Relaxed structures: amorphous SiO2/HfO2 with an oxide layer of 50% La and 50% Tc

Each slab has the added oxide between SiO2 below and HfO2 above. Learned potentials melted, quenched and relaxed it. DFT then relaxed only its middle, for up to 12 steps.

A slab (Hf24La4O116Si24Tc4), relaxed in r2SCAN:
172
Lattice="10.5 0 0 0 10.5 0 0 0 31" pbc="T T F"
O 3.506 0.895 5.167
O 6.03 0.002 5.294
O 0.724 1.404 5.317
O 8.492 1.073 5.395
O 3.828 8.836 5.606
Si 4.524 10.298 5.83
Si 2.151 1.126 6.05
Si 7.138 0.727 6.24
Si 9.848 1.529 6.175
O 7.426 4.479 6.223
O 1.508 7.546 6.168
O 4.62 3.964 6.279
O 1.972 4.996 6.376
O 9.909 5.659 6.457
O 9.697 3.078 6.581
Si 2.565 8.672 6.65
O 6.497 2.115 6.811
Si 0.924 6.165 6.841
O 1.912 10.171 6.772
O 2.488 2.455 6.946
Si 6.124 3.7 6.882
Si 3.104 3.962 6.947
Si 8.919 4.444 6.929
O 7.571 10.186 7.423
O 4.598 0.019 7.468
O 9.974 0.565 7.488
O 3.237 8.404 8.125
Si 8.942 10.105 8.306
O 6.092 4.233 8.425
O 3.309 4.565 8.412
O 0.801 6.593 8.411
O 8.658 4.427 8.548
O 9.435 8.549 8.54
Si 4.135 9.627 8.753
Si 7.324 4.352 9.446
Si 10.384 7.488 9.41
O 5.428 9.14 9.63
O 8.713 0.261 9.744
O 3.178 10.405 9.856
Si 3.322 4.278 9.984
O 7.219 3.008 10.301
O 2.016 3.383 10.37
O 9.642 6.43 10.365
O 0.803 8.341 10.438
O 5.668 1.061 10.494
O 4.608 3.433 10.47
O 7.279 5.54 10.539
O 3.291 5.612 10.927
Si 5.846 2.568 11.014
Si 5.776 10.033 10.953
Si 8.592 0.12 11.341
Si 3.147 0.036 11.486
Si 8.643 5.776 11.457
O 7.215 9.734 11.604
O 8.54 1.614 11.913
Si 1.949 2.836 11.902
O 2.958 1.557 11.99
O 9.165 4.301 11.985
Si 0.597 8.854 11.968
O 4.551 9.845 12.03
O 9.826 9.846 11.977
O 0.467 2.392 12.279
O 1.992 9.707 12.258
O 5.942 2.661 12.621
Si 9.425 2.804 12.578
Si 3.327 5.392 12.556
O 8.274 6.809 12.6
O 2.443 4.052 12.871
O 4.875 5.019 12.959
O 0.562 7.916 13.244
O 3.068 6.703 13.406
Si 5.715 3.811 13.748
La 6.4 6.96 13.694
O 7.893 0.238 14.104
O 9.162 2.616 14.167
O 6.992 4.732 14.155
La 2.243 8.357 14.647
O 5.127 3.299 15.134
O 10.406 0.493 15.189
Tc 8.811 1.042 15.25
O 4.718 8.157 15.22
O 2.958 0.671 15.856
O 6.581 6.756 16.026
O 0.41 7.296 16.157
O 8.034 2.427 16.319
La 6.614 4.342 16.57
O 8.281 0.029 16.705
Tc 4.999 7.364 16.854
O 9.112 5.359 17.114
O 4.636 5.714 17.24
O 3.263 7.883 17.208
O 1.35 4.957 17.265
Tc 3.487 0.953 17.441
Tc 0.128 6.098 17.351
O 5.171 0.707 17.517
Hf 7.705 1.403 18.11
O 2.993 2.508 18.132
O 5.846 8.163 18.142
O 2.707 10.302 18.426
O 6.401 2.924 18.491
O 9.442 1.998 18.749
O 0.183 6.892 18.947
La 2.796 8.106 19.682
O 7.17 1.015 20.007
O 0.926 4.13 20.127
O 7.894 6.604 20.126
O 4.62 6.7 20.086
Hf 2.726 2.982 20.231
O 4.435 4.091 20.205
O 7.937 9.14 20.224
O 0.653 9.152 20.211
O 4.706 9.325 20.219
Hf 9.883 2.73 20.498
O 7.999 3.692 20.508
Hf 6.212 7.873 20.474
Hf 9.511 7.954 20.491
O 4.14 1.594 20.624
Hf 6.06 2.717 20.552
O 1.311 1.605 20.765
O 2.517 6.491 21.57
Hf 7.788 0.072 21.736
O 9.507 1.161 21.702
Hf 7.925 5.282 21.731
Hf 4.426 5.465 21.692
Hf 0.772 10.428 21.736
Hf 4.561 0.015 21.783
Hf 0.978 5.267 21.839
O 9.827 6.459 21.778
O 6.208 6.519 22.025
O 2.664 9.656 22.12
O 6.181 1.296 22.177
O 2.665 3.913 22.172
O 6.114 4.038 22.193
O 6.206 9.178 22.228
O 9.59 9.16 22.241
O 9.771 3.966 22.271
O 0.922 5.143 23.885
O 4.407 5.143 23.886
O 7.911 5.142 23.881
O 0.92 10.394 23.889
O 4.415 10.392 23.893
O 7.919 10.393 23.895
O 0.921 2.616 24.088
O 4.418 2.616 24.086
O 7.923 2.617 24.083
O 0.915 7.868 24.081
O 4.414 7.867 24.087
O 7.916 7.867 24.078
Hf 2.669 3.734 24.374
Hf 6.168 3.732 24.367
Hf 9.672 3.731 24.37
Hf 2.665 8.984 24.374
Hf 6.166 8.984 24.377
Hf 9.667 8.984 24.373
Hf 0.921 1.145 25.477
Hf 4.42 1.147 25.477
Hf 7.921 1.149 25.477
Hf 0.915 6.398 25.47
Hf 4.412 6.394 25.471
Hf 7.914 6.397 25.466
O 2.665 5.104 25.847
O 6.162 5.103 25.836
O 9.665 5.106 25.837
O 2.667 10.353 25.849
O 6.169 10.354 25.85
O 9.674 10.354 25.847
O 2.671 2.296 25.904
O 6.172 2.296 25.896
O 9.67 2.297 25.904
O 2.661 7.547 25.9
O 6.167 7.544 25.899
O 9.662 7.546 25.898

A slab (Hf24La4O116Si24Tc4), relaxed in r2SCAN:
172
Lattice="10.5 0 0 0 10.5 0 0 0 31" pbc="T T F"
O 4.682 3.587 5.268
O 5.248 6.187 5.345
O 3.889 1.062 5.352
O 7.399 4.626 5.38
O 4.439 8.883 5.442
O 2.062 2.992 5.704
O 0.279 1.008 5.784
Si 5.783 4.693 5.763
Si 3.622 2.554 5.991
O 9.86 3.636 5.956
O 8.658 9.953 6.04
O 9.553 6.292 6.114
Si 5.192 7.603 6.14
Si 4.602 10.347 6.149
O 6.201 0.14 6.317
Si 0.587 2.57 6.276
Si 8.778 4.847 6.28
O 6.732 8.081 6.417
O 0.325 8.695 6.551
Si 10.162 10.208 6.582
Si 7.301 9.563 6.819
Si 10.303 7.266 7.205
O 5.727 4.439 7.355
O 4.367 7.405 7.51
O 3.867 2.398 7.61
O 4.069 10.345 7.694
O 8.222 4.952 7.827
O 1.017 6.368 7.821
O 0.714 2.523 7.892
O 10.142 0.188 8.136
O 9.318 7.638 8.449
O 7.586 9.566 8.422
Si 6.739 4.906 8.513
Si 4.22 1.172 8.636
Si 10.347 1.604 8.903
Si 4.479 6.776 8.983
O 3.24 5.718 9.127
O 5.982 6.193 9.119
O 8.956 2.348 9.236
O 5.688 1.339 9.339
Si 1.639 5.964 9.268
Si 8.5 8.646 9.412
O 6.866 3.903 9.739
O 3.205 0.975 9.888
O 0.95 4.654 9.98
O 4.293 7.876 10.142
O 0.636 1.376 10.264
O 1.341 7.215 10.267
Si 8.138 3.168 10.374
O 9.491 9.478 10.417
O 7.533 7.869 10.467
Si 6.156 1.171 10.91
O 9.079 4.274 11.097
O 6.519 10.136 11.166
O 7.441 2.063 11.332
Si 0.166 4.477 11.412
Si 3.489 0.733 11.475
Si 4.122 8.163 11.726
Si 0.703 1.548 11.845
O 4.853 1.529 11.82
Si 6.968 8.705 11.755
Si 1.323 7.179 11.898
O 3.63 9.688 11.864
Si 9.717 9.443 12.036
O 0.512 3.104 12.23
O 0.588 5.771 12.296
O 2.215 1.227 12.358
O 2.893 7.285 12.363
O 5.627 8.009 12.382
O 0.434 8.433 12.421
O 10.2 0.448 12.511
O 8.295 8.967 12.696
O 4.403 4.57 12.887
O 3.937 2.348 14.482
Tc 4.113 4.057 14.464
O 7.268 0.668 14.772
O 2.621 4.7 15.025
O 0.079 6.638 15.162
O 4.303 10.104 15.227
La 1.98 0.767 15.286
O 9.938 0.963 15.536
O 5.408 4.576 15.521
O 3.699 7.457 15.596
Tc 8.288 1.315 15.938
O 1.055 9.089 15.943
O 8.077 3.021 16.021
Tc 0.101 7.727 16.434
Tc 4.399 8.789 16.362
O 9.015 8.214 16.781
O 6 8.45 16.895
O 2.13 1.802 16.986
O 10.359 4.185 16.994
O 7.381 5.611 17.43
O 7.873 0.755 17.514
La 2.009 4.328 17.542
Hf 5.552 4.641 17.717
O 3.471 9.35 17.701
O 4.182 3.26 17.777
O 0.795 6.947 17.844
O 4.021 6.024 17.896
Hf 8.729 4.226 17.962
O 6.889 3.155 18.463
La 3.663 1.37 18.959
La 7.367 7.375 19.038
O 9.285 2.928 19.519
O 5.843 0.477 19.625
O 1.84 2.881 19.561
O 9.238 5.514 19.554
O 9.448 8.201 19.594
O 1.717 0.226 19.677
Hf 7.504 1.605 19.749
O 5.678 5.415 19.674
O 9.167 0.416 19.822
O 2.033 5.453 19.762
Hf 3.864 6.649 19.802
O 5.109 8.189 20.006
Hf 0.44 6.947 20.148
Hf 0.322 1.65 20.17
O 2.317 7.95 20.151
O 4.035 3.134 21.029
O 7.29 3.054 21.172
Hf 2.204 4.081 21.236
O 7.387 8.454 21.181
Hf 5.751 9.701 21.223
Hf 5.694 4.293 21.349
Hf 9.086 4.326 21.276
Hf 9.115 9.446 21.253
Hf 1.993 9.582 21.282
O 0.348 3.089 21.604
O 0.339 8.337 21.644
O 3.84 10.46 21.638
O 7.404 0.434 21.72
O 0.269 5.635 21.718
O 3.891 5.662 21.684
O 0.369 0.385 21.795
O 7.433 5.512 21.791
O 2.121 4.433 23.398
O 5.62 4.432 23.397
O 9.115 4.434 23.4
O 2.131 9.683 23.394
O 5.632 9.682 23.399
O 9.126 9.685 23.395
O 2.123 1.712 23.588
O 5.625 1.711 23.595
O 9.124 1.715 23.591
O 2.125 6.961 23.592
O 5.627 6.962 23.594
O 9.126 6.962 23.593
Hf 0.374 0.6 23.874
Hf 3.874 0.598 23.878
Hf 7.375 0.598 23.881
Hf 0.374 5.848 23.881
Hf 3.875 5.848 23.879
Hf 7.374 5.847 23.882
Hf 2.121 3.184 24.981
Hf 5.621 3.186 24.983
Hf 9.121 3.184 24.985
Hf 2.128 8.436 24.98
Hf 5.629 8.435 24.984
Hf 9.128 8.435 24.982
O 0.377 9.731 25.347
O 0.373 2.037 25.405
O 3.869 2.04 25.404
O 7.373 2.038 25.409
O 0.366 4.48 25.354
O 3.87 4.483 25.355
O 7.364 4.48 25.358
O 0.378 7.289 25.408
O 3.876 7.292 25.404
O 7.378 7.288 25.409
O 3.879 9.734 25.355
O 7.38 9.731 25.357

A slab (Hf24La4O116Si24Tc4), relaxed in r2SCAN:
172
Lattice="10.5 0 0 0 10.5 0 0 0 31" pbc="T T F"
O 6.337 0.711 5.328
O 6.951 3.549 5.258
O 4.456 2.57 5.629
O 8.089 6.135 5.584
O 9.718 8.455 5.641
Si 6.037 2.273 5.77
O 7.079 8.586 5.81
O 1.895 8.942 5.792
O 0.237 0.528 5.935
Si 7.242 4.876 6.23
Si 8.378 7.651 6.176
Si 0.393 9.435 6.234
Si 6.135 9.835 6.249
O 2.039 2.406 6.265
O 3.613 6.975 6.32
O 4.548 9.423 6.3
O 5.799 5.492 6.624
Si 3.227 8.515 6.647
Si 0.662 1.818 6.841
O 9.952 2.892 6.756
Si 3.451 2.865 6.884
O 3.433 4.455 7.166
Si 4.321 5.8 7.19
O 6.229 2.314 7.367
O 8.01 4.345 7.575
O 6.647 10.227 7.747
O 8.595 7.397 7.763
O 0.296 9.447 7.847
Si 8.977 3.139 8.039
O 2.76 8.645 8.221
O 3.767 2.085 8.302
Si 6.831 1.205 8.368
O 0.946 1.65 8.452
O 8.358 1.677 8.47
O 4.397 6.359 8.687
Si 1.286 8.733 8.909
O 0.512 7.299 9.085
Si 8.347 7.058 9.349
O 9.669 3.317 9.484
O 1.251 4.48 9.482
O 6.848 6.462 9.534
Si 0.722 2.888 9.583
O 5.911 1.159 9.678
Si 4.349 1.79 9.816
O 9.296 5.816 9.838
Si 0.415 5.874 9.925
Si 5.312 6.611 9.983
O 1.226 9.694 10.219
O 3.372 0.575 10.266
O 8.536 8.348 10.318
O 5.106 8.099 10.621
Si 1.89 0.524 10.887
O 1.192 2.011 10.861
O 4.649 2.79 10.992
O 4.875 5.571 11.149
O 0.914 6.13 11.429
O 8.366 0.282 11.512
Si 8.401 9.206 11.717
La 6.751 1.918 11.974
Si 5.432 8.456 12.173
O 2.394 8.072 12.381
O 6.95 8.839 12.405
O 2.017 0.183 12.487
Si 4.544 5.701 12.739
Si 1.709 6.641 12.714
O 4.47 9.688 12.655
O 7.905 3.539 12.823
O 9.491 8.629 12.816
Si 2.908 9.458 12.973
O 2.937 5.641 13.057
O 5.064 7.208 13.125
O 5.406 4.694 13.628
O 8.565 6.297 13.721
O 0.662 6.875 13.926
Si 9.609 7.481 13.977
Hf 7.347 4.788 14.136
O 6.212 1.198 14.288
O 2.79 9.351 14.627
O 9.438 8.075 15.492
Tc 7.054 0.72 15.708
O 8.714 1.185 15.667
O 7.512 3.688 15.741
O 4.495 6.574 15.69
O 7.052 9.489 15.757
O 7.217 6.279 16.245
Tc 2.317 9.171 16.338
O 1.772 7.61 16.723
O 1.114 10.319 16.665
O 9.947 4.11 16.849
O 6.24 1.285 17.066
Tc 5.398 6.427 17.099
Hf 8.252 8.124 17.081
O 3.657 9.522 17.284
Hf 8.051 4.577 17.395
La 10.245 1.826 17.488
O 5.792 4.764 17.598
O 6.159 7.931 17.651
La 1.057 5.301 17.757
O 1.755 3.08 18.009
O 9.123 6.494 18.052
O 8.888 9.796 18.059
O 4.021 6.524 18.279
O 8.316 2.829 18.469
O 4.658 0.527 19.443
La 3.508 2.895 19.427
O 7.67 4.994 19.839
O 2.306 5.154 19.825
O 10.217 4.734 19.862
O 7.742 8.154 19.867
O 10.332 8.222 19.893
O 2.342 0.78 19.993
O 9.902 1.313 19.953
O 2.603 8.474 20.048
O 4.941 8.457 20.006
Hf 9.092 9.824 20.119
Hf 9.071 6.563 20.197
Hf 8.917 3.184 20.362
O 4.835 4.616 20.395
Hf 3.846 6.515 20.355
Tc 3.844 9.942 20.506
Hf 1.026 1.29 21.502
Hf 1.147 4.754 21.475
Hf 6.462 4.957 21.49
Hf 1.13 8.265 21.493
Hf 6.495 8.384 21.465
O 2.472 3.017 21.723
O 10.449 3.055 21.745
O 0.014 6.5 21.686
O 5.304 6.684 21.732
O 0.036 10.003 21.656
O 7.599 3.246 21.839
O 7.824 9.913 21.756
O 4.977 10.052 21.834
O 2.535 6.572 21.94
O 7.797 6.604 21.911
O 2.532 10.027 21.976
O 1.353 1.318 23.586
O 6.602 1.319 23.593
O 1.353 4.819 23.587
O 6.602 4.818 23.593
O 1.354 8.318 23.588
O 6.603 8.318 23.593
O 3.88 1.313 23.788
O 9.128 1.314 23.788
O 3.88 4.814 23.786
O 9.129 4.815 23.788
O 3.882 8.314 23.785
O 9.131 8.313 23.788
Hf 2.768 3.064 24.071
Hf 8.017 3.064 24.077
Hf 2.768 6.564 24.07
Hf 8.017 6.564 24.077
Hf 2.768 10.063 24.072
Hf 8.018 10.063 24.077
Hf 0.105 1.313 25.172
Hf 5.353 1.312 25.177
Hf 0.104 4.813 25.173
Hf 5.352 4.813 25.177
Hf 0.105 8.312 25.174
Hf 5.353 8.312 25.176
O 1.4 3.065 25.543
O 1.401 6.566 25.545
O 1.4 10.067 25.544
O 6.649 10.065 25.549
O 4.208 3.064 25.599
O 6.649 3.065 25.551
O 9.46 3.064 25.599
O 4.207 6.563 25.598
O 6.649 6.566 25.551
O 9.46 6.563 25.601
O 4.208 10.063 25.599
O 9.46 10.063 25.6

A slab (Hf24La4O116Si24Tc4), relaxed in r2SCAN:
172
Lattice="10.5 0 0 0 10.5 0 0 0 31" pbc="T T F"
O 7.549 8.555 5.232
O 9.002 6.321 5.413
O 10.416 8.448 5.369
O 5.518 10.246 5.576
O 6.22 2.295 5.764
Si 8.935 7.883 5.773
O 3.552 1.296 5.874
O 8.865 1.651 5.957
O 2.024 6.709 6.026
O 2.268 9.375 5.985
O 0.997 1.225 6.102
O 8.237 4.099 6.223
O 0.493 4.634 6.172
Si 5.123 1.172 6.254
Si 1.264 8.144 6.273
Si 6.49 9.203 6.311
Si 9.44 5.14 6.442
Si 2.34 0.419 6.508
Si 7.66 2.62 6.476
Si 10.136 1.412 6.927
Si 1.809 5.321 6.892
O 3.163 4.462 7.195
O 5.609 8.139 7.167
O 8.773 8.165 7.382
O 7.305 10.165 7.359
O 9.89 0.076 7.805
O 0.75 8.021 7.822
O 5.156 1.197 7.892
O 9.471 5.821 7.919
O 10.246 2.674 7.956
O 2.434 0.303 8.118
O 7.465 2.416 8.08
Si 8.641 9.618 8.084
O 1.423 5.681 8.445
O 5.323 3.706 8.592
Si 4.047 4.688 8.587
O 4.529 6.225 8.598
Si 0.167 6.698 8.618
Si 5.025 7.752 8.643
Si 6.013 2.256 8.789
O 3.753 8.69 9.059
Si 2.833 9.954 9.44
Si 10.472 2.519 9.622
O 8.393 9.456 9.653
O 1.569 2.668 9.825
O 6.162 7.997 9.754
O 3.371 4.464 10.043
O 10.233 7.199 10.035
O 1.398 9.527 10.045
O 6.084 1.774 10.287
O 10.156 1.063 10.402
O 9.767 3.793 10.389
Si 7.263 8.782 10.611
O 3.579 0.26 10.658
Si 2.364 3.573 10.911
Si 0.482 10.303 11.123
Si 9.642 7.511 11.493
O 8.039 7.709 11.523
O 6.657 9.973 11.495
Si 6.388 1.049 11.679
O 1.334 4.457 11.791
Si 10.209 4.501 11.839
O 3.104 2.584 11.948
O 10.25 9.014 11.909
Si 3.22 0.973 12.105
O 1.54 0.468 12.198
O 9.879 6.069 12.214
O 7.546 1.887 12.362
O 5.007 1.093 12.583
O 9.516 3.584 12.954
Si 8.687 2.274 13.463
O 9.655 1.003 13.618
O 3.219 0.51 13.795
O 6.41 10.476 14.407
La 0.866 0.279 14.703
Tc 4.915 0.682 14.658
O 7.95 2.645 14.836
O 6.015 6.861 14.776
O 1.856 8.469 15.179
O 5.169 2.239 15.253
O 0.711 2.822 15.265
O 10.406 6.601 15.298
O 3.968 5.246 15.427
O 4.334 10.295 16.048
Tc 5.173 6.21 16.07
Tc 0.623 7.818 16.225
O 10.261 9.338 16.316
La 7.314 2.768 16.839
O 4.315 7.5 16.937
Tc 0.524 2.68 16.953
O 6.214 5.09 16.961
O 9.678 1.558 17.112
O 1.76 1.414 17.201
O 9.489 3.96 17.205
O 6.693 8.152 17.374
O 1.565 7.114 17.581
O 1.462 4.11 17.665
O 9.548 7.213 17.679
Hf 5.307 9.329 17.785
O 6.539 0.606 17.876
Hf 10.365 5.531 18.087
O 3.62 9.045 19.107
La 7.764 7.518 19.28
La 2.178 0.562 19.534
O 3.515 2.501 19.641
O 9.01 5.296 19.572
O 0.832 2.617 19.653
O 3.53 5.779 19.68
O 0.971 9.015 19.739
O 6.098 9.349 19.717
Hf 7.248 0.631 19.823
O 6.195 2.526 19.775
O 0.996 5.814 19.794
O 6.365 5.616 19.907
Hf 2.372 7.515 19.872
O 8.64 2.161 20.101
Hf 2.393 4.092 20.062
O 8.763 9.867 20.163
Hf 7.524 4.003 20.396
O 3.783 0.479 21.314
Hf 4.792 2.321 21.274
Hf 10.237 2.445 21.307
Hf 4.94 5.871 21.293
O 9.081 7.451 21.309
Hf 10.239 9.137 21.299
Hf 10.156 5.801 21.389
O 3.691 7.649 21.397
Hf 4.919 9.257 21.367
O 3.743 4.091 21.586
O 0.63 0.581 21.655
O 6.333 0.588 21.698
O 1.075 4.053 21.755
O 8.99 4.101 21.792
O 1.092 7.463 21.779
O 6.172 7.571 21.817
O 6.219 4.02 21.889
O 10.346 2.307 23.446
O 10.347 5.8 23.445
O 10.35 9.299 23.445
O 5.094 2.304 23.456
O 5.096 5.801 23.455
O 5.099 9.301 23.453
O 2.374 2.296 23.647
O 2.374 5.795 23.649
O 2.377 9.296 23.644
O 7.624 9.299 23.646
O 7.621 2.3 23.65
O 7.623 5.798 23.651
Hf 1.264 0.545 23.929
Hf 6.511 0.548 23.939
Hf 1.261 4.046 23.932
Hf 6.509 4.05 23.941
Hf 1.264 7.545 23.93
Hf 6.512 7.549 23.939
Hf 3.845 2.295 25.039
Hf 9.099 2.299 25.033
Hf 3.846 5.795 25.039
Hf 9.1 5.797 25.034
Hf 3.846 9.295 25.037
Hf 9.1 9.297 25.031
O 5.142 0.549 25.411
O 10.394 0.551 25.399
O 5.14 4.05 25.414
O 10.393 4.051 25.406
O 5.142 7.548 25.41
O 10.394 7.547 25.401
O 2.7 0.544 25.461
O 7.955 0.548 25.46
O 2.699 4.043 25.462
O 7.952 4.048 25.464
O 2.7 7.547 25.461
O 7.954 7.55 25.462

A slab (Hf24La4O116Si24Tc4), relaxed in r2SCAN:
172
Lattice="10.5 0 0 0 10.5 0 0 0 31" pbc="T T F"
O 5.884 4.93 5.264
O 6.747 2.186 5.35
O 7.482 9.965 5.416
O 4.007 6.961 5.548
O 6.456 7.503 5.562
O 4.28 2.982 5.713
O 2.395 1.121 5.832
O 2.08 8.963 5.756
Si 5.82 3.424 5.92
O 1.711 3.65 5.916
O 1.597 6.34 5.885
Si 5.43 6.338 5.991
Si 7.099 0.85 6.216
Si 2.645 7.499 6.238
Si 7.484 8.54 6.228
O 9.919 5.189 6.335
O 8.898 7.745 6.274
Si 2.865 2.581 6.353
Si 1.023 4.974 6.527
Si 1.762 10.338 6.587
O 0.201 0.15 6.916
O 5.765 0.5 7.116
O 8.332 1.097 7.236
Si 9.241 6.435 7.165
O 6.34 3.605 7.461
O 5.428 6.012 7.607
O 2.886 7.628 7.842
O 7.07 8.876 7.776
O 7.943 5.783 7.856
Si 9.657 0.679 8.046
O 3.097 2.569 7.952
O 2.472 10.2 8.03
O 1.308 4.886 8.129
Si 6.574 5.019 8.243
O 10.321 6.966 8.286
Si 6.027 9.979 8.366
O 10.076 2.051 8.841
Si 3.154 8.936 8.764
O 4.735 9.194 8.894
Si 0.402 5.728 9.186
O 9.49 10.116 9.21
Si 3.148 2.941 9.506
O 6.579 0.242 9.717
O 9.89 4.535 9.718
O 6.503 4.945 9.806
Si 0.023 3.061 9.925
O 3.821 4.359 9.951
O 1.619 3.067 10.103
O 2.676 8.645 10.31
O 3.683 1.761 10.457
O 1.075 6.228 10.546
O 6.662 2.586 10.92
Si 6.597 0.992 11.134
Si 6.629 4.168 11.181
O 10.184 2.415 11.375
Si 3.891 4.879 11.526
O 3.787 6.498 11.535
Si 3.035 7.916 11.738
O 8.021 4.696 11.806
O 9.588 7.508 11.915
O 8.044 0.762 11.975
Si 0.427 6.661 11.982
O 5.393 4.56 12.117
O 5.449 0.536 12.191
La 2.398 1.84 12.254
O 2.885 3.987 12.419
Si 9.37 1.582 12.481
O 1.662 7.548 12.586
O 3.882 8.981 12.639
O 10.457 5.272 12.82
Si 9.028 4.557 13.013
O 6.579 8.822 13.045
O 10.29 0.519 13.202
La 8.766 9.03 13.229
Si 5.259 9.715 13.202
O 9.058 2.929 13.431
O 8.221 4.945 14.41
O 5.058 10.275 14.71
O 2.348 1.629 14.906
O 10.295 7.849 14.975
O 7.536 1.753 15.238
O 4.654 6.961 15.217
Tc 8.167 3.356 15.435
O 7.124 7.95 15.897
O 9.816 3.323 16.007
Tc 1.909 1.346 16.526
Tc 5.648 7.362 16.5
Tc 0.463 7.512 16.519
O 0.367 0.539 16.568
O 2.062 8.098 16.615
O 7.207 3.961 16.67
La 5.741 0.525 16.756
O 0.437 5.786 16.799
O 4.835 2.522 17.172
O 3.081 0.329 17.275
O 1.686 2.821 17.353
O 5.902 5.959 17.48
O 4.936 8.655 17.486
O 10.07 8.398 17.651
Hf 10.151 4.162 18.006
O 7.956 10.027 18.029
O 3.328 5.532 18.099
Hf 4.82 4.132 18.275
O 9.196 2.376 18.357
Hf 9.659 0.453 18.474
O 8.85 5.407 18.53
La 2.899 8.743 19.121
O 0.975 0.149 19.328
O 6.561 3.976 19.389
O 6.163 0.67 19.631
O 0.799 4.237 19.61
O 1.339 7.198 19.648
O 6.824 7.455 19.85
O 3.817 3.77 19.904
Hf 2.608 5.329 19.925
Hf 7.585 9.363 19.98
Hf 7.446 2.269 20.169
Hf 7.714 5.551 20.217
O 8.805 0.68 20.292
O 9.346 8.645 20.385
O 3.868 6.714 20.613
O 4.537 9.184 20.58
O 8.657 3.659 20.915
O 3.213 0.881 20.956
Hf 1.333 0.609 21.225
O 9.368 6.006 21.297
Hf 0.215 7.532 21.28
Hf 5.096 0.488 21.392
Hf 5.424 7.496 21.432
Hf 10.467 4.188 21.515
O 6.458 2.054 21.828
O 1.377 5.696 21.846
O 1.375 9.195 21.844
O 6.613 9.384 21.846
O 1.004 2.453 21.859
O 6.55 5.859 21.868
O 0.049 0.56 23.534
O 5.3 0.558 23.536
O 0.045 4.048 23.544
O 5.296 4.047 23.538
O 0.047 7.546 23.533
O 5.298 7.548 23.531
O 2.573 0.55 23.724
O 7.823 0.554 23.732
O 2.57 4.046 23.738
O 7.821 4.051 23.741
O 2.569 7.544 23.722
O 7.82 7.552 23.729
Hf 1.453 2.298 24.023
Hf 6.705 2.301 24.025
Hf 1.453 5.795 24.023
Hf 6.705 5.8 24.02
Hf 1.457 9.298 24.011
Hf 6.708 9.302 24.019
Hf 4.039 0.547 25.115
Hf 9.293 0.551 25.118
Hf 4.041 4.045 25.12
Hf 9.289 4.05 25.127
Hf 4.038 7.545 25.11
Hf 9.289 7.551 25.116
O 0.081 2.297 25.497
O 2.89 2.293 25.549
O 5.329 2.299 25.495
O 0.08 5.802 25.494
O 2.891 5.8 25.546
O 5.329 5.799 25.487
O 8.139 5.806 25.548
O 0.081 9.302 25.478
O 2.89 9.295 25.536
O 5.329 9.299 25.482
O 8.142 9.301 25.547
O 8.141 2.3 25.554
